Relaxed surfaces of MgZn3O4 (Pmn21)

Miller indices refer to the conventional cell with roughly a = 6.5 Å, b = 5.7 Å, c = 5.2 Å. A slab's termination, or an adsorbate's site, needn't be the most stable one. Unless it was free, the lattice is the bulk crystal's, which may come from another functional.

A (010) slab with H added as an adsorbate (1 H, 4 Mg, 16 O and 12 Zn atoms, net moment 0.8 μB), relaxed in r2SCAN with the first 20 atoms held:
33
Lattice="5.1868 0 0 0 6.4858 0 0 0 23.6896" pbc="T T F"
O 3.213 1.633 5.95
O 3.213 4.852 5.95
Zn 5.027 1.617 6.238
Zn 5.027 4.869 6.238
Zn 2.619 0 6.723
Mg 2.593 3.243 6.774
O 0.64 0 6.889
O 0.641 3.243 6.872
O 3.246 0 8.704
O 3.223 3.243 8.69
Mg 0.024 0 8.789
Zn 0.004 3.243 8.81
Zn 2.629 1.616 9.618
Zn 2.629 4.87 9.618
O 0.644 1.618 9.679
O 0.644 4.868 9.679
O 3.237 1.625 11.511
O 3.237 4.861 11.511
Zn 0.036 1.627 11.571
Zn 0.036 4.859 11.571
Mg 2.632 3.255 12.427
Zn 2.625 6.476 12.419
O 0.662 3.249 12.503
O 0.642 6.479 12.517
O 3.246 3.239 14.315
O 3.252 6.443 14.339
Mg 0.025 0.02 14.39
Zn 0.025 3.134 14.38
Zn 2.501 1.602 15.016
O 0.662 1.59 15.276
O 0.691 4.839 15.285
Zn 2.757 4.832 15.406
H 0.364 4.779 16.194

A (010) slab (4 Mg, 16 O and 12 Zn atoms), relaxed in HSE06+D4 with the first 20 atoms held:
32
Lattice="5.1868 0 0 0 6.4858 0 0 0 23.6896" pbc="T T F"
O 3.213 1.633 5.95
O 3.213 4.852 5.95
Zn 5.027 1.617 6.238
Zn 5.027 4.869 6.238
Zn 2.619 0 6.723
Mg 2.593 3.243 6.774
O 0.64 0 6.889
O 0.641 3.243 6.872
O 3.246 0 8.704
O 3.223 3.243 8.69
Mg 0.024 0 8.789
Zn 0.004 3.243 8.81
Zn 2.629 1.616 9.618
Zn 2.629 4.87 9.618
O 0.644 1.618 9.679
O 0.644 4.868 9.679
O 3.237 1.625 11.511
O 3.237 4.861 11.511
Zn 0.036 1.627 11.571
Zn 0.036 4.859 11.571
Zn 2.597 0 12.376
Mg 2.618 3.243 12.393
O 0.631 0 12.495
O 0.657 3.243 12.478
O 3.235 0 14.31
O 3.229 3.243 14.29
Mg 5.185 0 14.405
Zn 0.023 3.243 14.455
Zn 2.436 1.626 14.945
Zn 2.436 4.86 14.945
O 0.62 1.608 15.223
O 0.62 4.877 15.223

A (010) slab with H added as an adsorbate (1 H, 4 Mg, 16 O and 12 Zn atoms, net moment 1 μB), relaxed in HSE06+D4 with the first 20 atoms held:
33
Lattice="5.1868 0 0 0 6.4858 0 0 0 23.6896" pbc="T T F"
O 3.213 1.633 5.95
O 3.213 4.852 5.95
Zn 5.027 1.617 6.238
Zn 5.027 4.869 6.238
Zn 2.619 0 6.723
Mg 2.593 3.243 6.774
O 0.64 0 6.889
O 0.641 3.243 6.872
O 3.246 0 8.704
O 3.223 3.243 8.69
Mg 0.024 0 8.789
Zn 0.004 3.243 8.81
Zn 2.629 1.616 9.618
Zn 2.629 4.87 9.618
O 0.644 1.618 9.679
O 0.644 4.868 9.679
O 3.237 1.625 11.511
O 3.237 4.861 11.511
Zn 0.036 1.627 11.571
Zn 0.036 4.859 11.571
Mg 2.63 3.255 12.42
Zn 2.623 6.474 12.418
O 0.666 3.249 12.482
O 0.641 6.478 12.498
O 3.241 3.237 14.292
O 3.254 6.451 14.317
Mg 0.02 0.021 14.367
Zn 0.016 3.142 14.363
Zn 2.505 1.604 15.004
O 0.662 1.589 15.231
O 0.685 4.846 15.249
Zn 2.762 4.834 15.417
H 0.349 4.798 16.153

A (010) slab with H added as an adsorbate (1 H, 4 Mg, 16 O and 12 Zn atoms), relaxed in HSE06+D4 with the first 20 atoms held:
33
Lattice="5.1868 0 0 0 6.4858 0 0 0 23.6896" pbc="T T F"
O 3.213 1.633 5.95
O 3.213 4.852 5.95
Zn 5.027 1.617 6.238
Zn 5.027 4.869 6.238
Zn 2.619 0 6.723
Mg 2.593 3.243 6.774
O 0.64 0 6.889
O 0.641 3.243 6.872
O 3.246 0 8.704
O 3.223 3.243 8.69
Mg 0.024 0 8.789
Zn 0.004 3.243 8.81
Zn 2.629 1.616 9.618
Zn 2.629 4.87 9.618
O 0.644 1.618 9.679
O 0.644 4.868 9.679
O 3.237 1.625 11.511
O 3.237 4.861 11.511
Zn 0.036 1.627 11.571
Zn 0.036 4.859 11.571
Mg 2.63 3.251 12.407
Zn 2.624 6.479 12.408
O 0.669 3.251 12.491
O 0.643 6.477 12.508
O 3.24 3.237 14.29
O 3.257 6.464 14.324
Mg 0.022 0.038 14.37
Zn 0.019 3.14 14.363
Zn 2.504 1.612 15.046
O 0.656 1.597 15.256
Zn 2.72 4.842 15.282
O 0.667 4.858 15.292
H 0.377 4.807 16.212
